Relaxed structures: P-3m1 La2O2Se(01-11) on Pm-3m SrTiO3(100)

2 cells of La2O2Se(01-11) on 4 of SrTiO3(100), with [2-1-10] along [010]; the film is strained by −2.1% and −4.2% in the plane and +2.6% along its normal. The learned potential PET-MAD placed the film on the substrate, for up to three pairs of terminations. DFT then relaxed up to 6 Å on each side of the interface, with the rest of the substrate held and the rest of the film rigid, and the same atoms of each slab alone.

The strained slab of P-3m1 La2O2Se(01-11) alone (24 La, 24 O and 12 Se atoms), relaxed in r2SCAN+rVV10:
60
Lattice="3.902 0 0 0 15.6079 0 0 0 30.72" pbc="T T F"
O 2.924 1.793 6.49
O 0.973 9.597 6.489
La 0.974 0.696 7.111
Se 0.973 6.114 7.079
La 2.925 8.5 7.111
Se 2.924 13.918 7.079
La 2.924 3.833 7.52
La 0.973 11.637 7.52
O 0.973 2.781 8.341
O 2.924 10.585 8.341
O 0.974 0.157 9.494
O 2.925 7.961 9.494
La 0.974 6.879 10.307
La 2.925 14.683 10.307
Se 2.925 4.575 10.519
Se 0.974 12.379 10.519
La 0.974 2.258 10.671
La 2.925 10.062 10.671
O 2.925 1.158 11.473
O 0.974 8.962 11.473
O 0.972 6.406 12.758
O 2.923 14.21 12.758
La 2.923 5.326 13.585
La 0.972 13.13 13.585
Se 0.974 3.016 13.731
Se 2.925 10.82 13.731
La 2.928 0.704 13.881
La 0.977 8.507 13.881
O 2.927 7.428 14.709
O 0.976 15.232 14.709
O 2.923 4.879 16.003
O 0.972 12.683 16.003
La 0.972 3.799 16.83
La 2.923 11.602 16.83
Se 2.925 1.489 16.976
Se 0.974 9.293 16.976
La 2.928 6.98 17.126
La 0.977 14.784 17.126
O 0.976 5.9 17.955
O 2.927 13.704 17.955
O 0.972 3.352 19.248
O 2.923 11.156 19.248
La 2.922 2.255 20.026
La 0.971 10.059 20.026
Se 2.923 7.737 20.18
Se 0.972 15.541 20.18
La 0.973 5.438 20.38
La 2.924 13.242 20.38
O 2.926 4.362 21.201
O 0.975 12.165 21.201
O 2.924 1.744 22.338
O 0.973 9.547 22.338
La 0.971 0.693 23.158
La 2.922 8.497 23.158
La 2.925 3.839 23.574
Se 0.972 6.233 23.645
La 0.974 11.643 23.574
Se 2.923 14.037 23.645
O 0.975 2.74 24.18
O 2.926 10.544 24.18

The interface (24 La, 84 O, 12 Se, 20 Sr and 20 Ti atoms), relaxed in r2SCAN+rVV10:
160
Lattice="3.902 0 0 0 15.6079 0 0 0 50.4" pbc="T T F"
O 1.989 0.035 6.574
O 0.046 1.979 6.58
O 1.989 3.937 6.574
O 0.046 5.881 6.58
O 1.989 7.839 6.574
O 0.046 9.783 6.58
O 1.989 11.741 6.574
O 0.046 13.685 6.58
Ti 1.89 1.905 6.668
Ti 1.89 5.806 6.668
Ti 1.89 9.708 6.668
Ti 1.89 13.61 6.668
Sr 3.867 3.886 8.408
Sr 3.867 7.787 8.408
Sr 3.867 11.69 8.408
Sr 3.867 15.591 8.408
O 1.97 1.957 8.508
O 1.97 5.859 8.508
O 1.97 9.761 8.508
O 1.97 13.663 8.508
O 1.979 0.001 10.46
Ti 1.908 1.948 10.476
O 0.022 1.952 10.459
O 1.979 3.902 10.46
Ti 1.908 5.85 10.476
O 0.022 5.854 10.459
O 1.979 7.804 10.46
O 0.022 9.756 10.459
Ti 1.908 9.752 10.476
O 1.979 11.707 10.46
O 0.022 13.658 10.459
Ti 1.908 13.654 10.476
Sr 0 0 12.398
O 1.951 1.951 12.398
Sr 0 3.902 12.398
O 1.951 5.853 12.398
Sr 0 7.804 12.398
O 1.951 9.755 12.398
Sr 0 11.706 12.398
O 1.951 13.657 12.398
O 1.951 0 14.349
O 0 1.951 14.349
Ti 1.951 1.951 14.349
O 1.951 3.902 14.349
O 0 5.853 14.349
Ti 1.951 5.853 14.349
O 1.951 7.804 14.349
O 0 9.755 14.349
Ti 1.951 9.755 14.349
O 1.951 11.706 14.349
O 0 13.657 14.349
Ti 1.951 13.657 14.349
Sr 0 0 16.3
O 1.951 1.951 16.3
Sr 0 3.902 16.3
O 1.951 5.853 16.3
Sr 0 7.804 16.3
O 1.951 9.755 16.3
Sr 0 11.706 16.3
O 1.951 13.657 16.3
O 1.951 0 18.251
O 0 1.951 18.251
Ti 1.951 1.951 18.251
O 1.951 3.902 18.251
O 0 5.853 18.251
Ti 1.951 5.853 18.251
O 1.951 7.804 18.251
O 0 9.755 18.251
Ti 1.951 9.755 18.251
O 1.951 11.706 18.251
O 0 13.657 18.251
Ti 1.951 13.657 18.251
Sr 0.014 0.003 20.147
Sr 3.885 7.806 20.147
O 1.932 1.961 20.194
Sr 3.884 3.899 20.153
O 1.883 5.846 20.192
O 1.972 9.765 20.195
Sr 0.016 11.703 20.154
O 2.02 13.649 20.193
O 1.984 0.003 22.115
O 3.878 1.97 22.139
O 3.806 5.843 22.125
O 1.919 7.806 22.116
O 0.026 9.773 22.14
O 0.099 13.647 22.127
Ti 1.954 1.958 22.193
O 1.908 3.905 22.154
Ti 1.869 5.846 22.18
Ti 1.941 9.761 22.193
O 1.996 11.709 22.156
Ti 2.022 13.65 22.181
Sr 0.101 0.004 23.818
Sr 3.794 7.804 23.819
Sr 3.831 3.898 23.899
Sr 0.065 11.7 23.9
O 1.87 1.941 24.126
O 1.692 5.865 24.112
O 2.036 9.745 24.128
O 2.212 13.671 24.114
O 0.758 15.251 26.149
O 3.137 7.445 26.151
La 1.186 6.323 26.764
La 2.708 14.127 26.76
Se 3.046 3.994 26.9
Se 0.848 11.799 26.899
La 0.999 1.696 27.131
La 2.894 9.5 27.128
O 2.855 0.653 27.971
O 1.04 8.457 27.97
O 1.026 5.837 29.184
O 2.868 13.641 29.183
La 2.961 4.76 30.016
La 0.932 12.564 30.015
Se 0.979 2.45 30.167
Se 2.915 10.254 30.166
La 2.904 0.137 30.325
La 0.991 7.942 30.325
O 2.948 6.85 31.155
O 0.948 14.653 31.155
O 2.92 4.276 32.435
O 0.969 12.08 32.435
La 0.97 3.195 33.262
La 2.921 10.999 33.262
Se 2.922 0.886 33.408
Se 0.971 8.69 33.408
La 2.925 6.377 33.558
La 0.974 14.181 33.558
O 0.974 5.297 34.387
O 2.925 13.101 34.387
O 0.969 2.748 35.68
O 2.92 10.552 35.68
La 2.921 1.668 36.507
La 0.97 9.472 36.507
Se 2.922 7.162 36.653
Se 0.971 14.966 36.653
La 0.974 4.849 36.803
La 2.925 12.653 36.803
O 2.925 3.77 37.632
O 0.974 11.574 37.632
O 2.92 1.221 38.925
O 0.969 9.025 38.925
La 0.968 0.124 39.704
La 2.919 7.928 39.704
Se 0.969 5.606 39.858
Se 2.92 13.41 39.858
La 2.921 3.307 40.057
La 0.97 11.111 40.057
O 0.973 2.231 40.878
O 2.924 10.035 40.878
O 2.921 7.417 42.015
O 0.971 15.221 42.015
La 0.968 6.367 42.836
La 2.919 14.171 42.836
La 0.971 1.709 43.251
Se 2.92 4.103 43.322
La 2.922 9.513 43.251
Se 0.969 11.907 43.322
O 2.924 0.61 43.857
O 0.973 8.414 43.857
